Relaxed structures: F-43m LiZnP(110) on R-3m NaInSe2(11-20)

2 cells of LiZnP(110) on 1 of NaInSe2(11-20), with [1-12] along [1-100]; the film is strained by +5.0% and −1.1% in the plane and −0.5% along its normal. The learned potential PET-MAD placed the film on the substrate, for up to three pairs of terminations. DFT then relaxed up to 6 Å on each side of the interface, with the rest of the substrate held and the rest of the film rigid, and the same atoms of each slab alone.

The interface (12 In, 22 Li, 12 Na, 22 P, 24 Se and 22 Zn atoms), relaxed in r2SCAN+rVV10:
114
Lattice="6.8927 0 0 2.2976 6.8974 0 0 0 57.6" pbc="T T F"
Se 5.955 2.05 6.657
Se 3.225 4.854 6.656
Na 5.742 6.892 6.819
In 8.038 3.45 7.246
Na 6.887 0.001 8.622
In 4.591 3.451 8.56
Se 2.418 1.77 8.845
Se 6.769 5.122 8.85
Se 5.793 1.961 10.742
Se 3.397 4.933 10.742
In 8.039 3.45 10.854
Na 5.742 6.896 10.894
Na 0 0 12.777
Se 2.298 1.903 12.777
In 4.595 3.449 12.777
Se 6.893 4.995 12.777
Na 3.446 0 14.767
Se 5.744 1.903 14.767
In 1.149 3.449 14.767
Se 3.446 4.995 14.767
Na 0 0 16.756
Se 2.298 1.903 16.756
In 4.595 3.449 16.756
Se 6.893 4.995 16.756
Na 3.446 0 18.746
Se 5.744 1.903 18.746
In 1.149 3.449 18.746
Se 3.446 4.995 18.746
Na 0 0 20.736
Se 2.298 1.903 20.736
In 4.595 3.449 20.736
Se 6.893 4.995 20.736
Na 3.446 0 22.726
Se 5.744 1.903 22.726
In 1.149 3.449 22.726
Se 3.446 4.995 22.726
Se 2.282 1.918 24.714
In 4.585 3.433 24.67
Se 6.898 5 24.731
Na 2.326 6.868 24.67
Se 5.788 1.891 26.62
Na 3.4 0.073 26.741
Se 3.511 4.908 26.716
In 8.023 3.528 26.765
Na 2.394 6.873 28.336
In 4.65 3.256 28.621
Se 2.231 1.997 28.715
Se 6.782 5.228 28.711
Li 1.587 3.984 30.207
Li 7.657 6.722 30.722
P 5.632 2.394 30.836
P 3.25 5.826 30.828
Zn 0.957 1.353 30.941
Zn 5.397 4.871 31.078
Zn 4.373 1.599 32.743
P 2.123 2.415 32.757
Zn 2.164 5.013 32.8
P 6.721 5.848 32.821
Li 4.412 6.758 32.841
Li 6.755 3.33 32.862
Zn 0.972 1.568 34.767
P 5.546 2.39 34.781
Li 3.244 3.304 34.788
Zn 5.545 4.993 34.808
P 3.254 5.837 34.815
Li 7.854 6.771 34.8
Zn 4.402 1.553 36.789
P 2.103 2.392 36.79
Li 6.693 3.306 36.79
Zn 2.104 5.002 36.789
P 6.699 5.841 36.79
Li 4.396 6.755 36.79
Zn 0.956 1.553 38.791
P 5.55 2.392 38.791
Li 3.247 3.306 38.792
Zn 5.551 5.002 38.791
P 3.252 5.841 38.791
Li 7.842 6.755 38.792
Zn 4.402 1.553 40.793
P 2.103 2.392 40.793
Li 6.693 3.306 40.794
Zn 2.104 5.002 40.793
P 6.699 5.841 40.793
Li 4.396 6.755 40.794
Zn 0.956 1.553 42.795
P 5.55 2.392 42.795
Li 3.247 3.306 42.795
Zn 5.551 5.002 42.795
P 3.252 5.841 42.795
Li 7.842 6.755 42.795
Zn 4.402 1.553 44.797
P 2.103 2.392 44.797
Li 6.693 3.306 44.797
Zn 2.104 5.002 44.797
P 6.699 5.841 44.797
Li 4.396 6.755 44.797
Zn 0.945 1.541 46.785
P 5.543 2.39 46.773
Li 3.243 3.307 46.787
Zn 5.54 4.99 46.785
P 3.246 5.839 46.773
Li 7.838 6.756 46.787
Li 6.744 3.329 48.726
Li 4.447 6.778 48.726
Zn 4.437 1.583 48.814
P 2.134 2.415 48.824
Zn 2.139 5.032 48.814
P 6.729 5.864 48.824
Zn 0.664 1.331 50.359
Zn 5.259 4.779 50.359
P 5.522 2.434 50.792
P 3.224 5.882 50.792
Li 3.156 3.313 50.977
Li 7.751 6.762 50.977

The slab of R-3m NaInSe2(11-20) alone (12 In, 12 Na and 24 Se atoms), relaxed in r2SCAN+rVV10:
48
Lattice="6.8927 0 0 2.2976 6.8974 0 0 0 35.84" pbc="T T F"
Se 5.955 2.05 6.822
Se 3.225 4.854 6.821
Na 5.742 6.892 6.984
In 8.038 3.45 7.411
In 4.591 3.451 8.725
Na 6.887 0.001 8.787
Se 2.418 1.77 9.01
Se 6.769 5.122 9.015
Se 5.793 1.961 10.907
Se 3.397 4.933 10.907
In 8.039 3.45 11.019
Na 5.742 6.896 11.059
Na 0 0 12.942
Se 2.298 1.903 12.942
In 4.595 3.449 12.942
Se 6.893 4.995 12.942
Na 3.446 0 14.932
Se 5.744 1.903 14.932
In 1.149 3.449 14.932
Se 3.446 4.995 14.932
Na 0 0 16.922
Se 2.298 1.903 16.922
In 4.595 3.449 16.922
Se 6.893 4.995 16.922
Na 3.446 0 18.911
Se 5.744 1.903 18.911
In 1.149 3.449 18.911
Se 3.446 4.995 18.911
Na 0 0 20.901
Se 2.298 1.903 20.901
In 4.595 3.449 20.901
Se 6.893 4.995 20.901
Na 3.446 0 22.891
Se 5.744 1.903 22.891
In 1.149 3.449 22.891
Se 3.446 4.995 22.891
Na 0 0.001 24.772
In 4.594 3.448 24.82
Se 2.341 1.957 24.928
Se 6.846 4.942 24.926
Se 5.854 1.765 26.821
Se 3.331 5.131 26.821
Na 3.448 0.001 27.063
In 8.035 3.456 27.09
In 4.593 3.448 28.422
Na 0.045 0.026 28.89
Se 2.506 2.064 29.008
Se 6.671 4.838 29.013

The strained slab of F-43m LiZnP(110) alone (22 Li, 22 P and 22 Zn atoms), relaxed in r2SCAN+rVV10:
66
Lattice="6.8927 0 0 2.2976 6.8974 0 0 0 33.6" pbc="T T F"
Li 3.153 3.31 6.58
Li 7.748 6.759 6.58
P 5.533 2.438 6.783
P 3.236 5.887 6.783
Zn 0.67 1.331 7.249
Zn 5.265 4.78 7.249
Zn 4.448 1.591 8.759
P 2.141 2.417 8.775
Zn 2.151 5.04 8.759
P 6.736 5.866 8.775
Li 6.751 3.329 8.854
Li 4.453 6.778 8.854
Zn 0.962 1.554 10.808
P 5.555 2.399 10.812
Li 3.252 3.315 10.799
Zn 5.557 5.003 10.808
P 3.257 5.847 10.812
Li 7.848 6.764 10.799
Zn 4.41 1.559 12.796
P 2.111 2.398 12.796
Li 6.701 3.311 12.797
Zn 2.112 5.007 12.796
P 6.707 5.846 12.796
Li 4.404 6.76 12.797
Zn 0.964 1.559 14.798
P 5.558 2.398 14.798
Li 3.255 3.311 14.798
Zn 5.559 5.007 14.798
P 3.26 5.846 14.798
Li 7.85 6.76 14.798
Zn 4.41 1.559 16.8
P 2.111 2.398 16.8
Li 6.701 3.311 16.8
Zn 2.112 5.007 16.8
P 6.707 5.846 16.8
Li 4.404 6.76 16.8
Zn 0.964 1.559 18.801
P 5.558 2.398 18.802
Li 3.255 3.311 18.802
Zn 5.559 5.007 18.801
P 3.26 5.846 18.802
Li 7.85 6.76 18.802
Zn 4.41 1.559 20.803
P 2.111 2.398 20.804
Li 6.701 3.311 20.804
Zn 2.112 5.007 20.803
P 6.707 5.846 20.804
Li 4.404 6.76 20.804
Zn 0.953 1.547 22.791
P 5.551 2.395 22.78
Li 3.251 3.313 22.794
Zn 5.548 4.995 22.791
P 3.254 5.844 22.78
Li 7.846 6.761 22.794
Li 6.752 3.334 24.733
Li 4.455 6.783 24.733
Zn 4.445 1.588 24.82
P 2.142 2.42 24.83
Zn 2.147 5.037 24.82
P 6.737 5.869 24.83
Zn 0.672 1.336 26.365
Zn 5.267 4.785 26.365
P 5.53 2.439 26.799
P 3.232 5.888 26.799
Li 3.164 3.318 26.983
Li 7.759 6.767 26.983
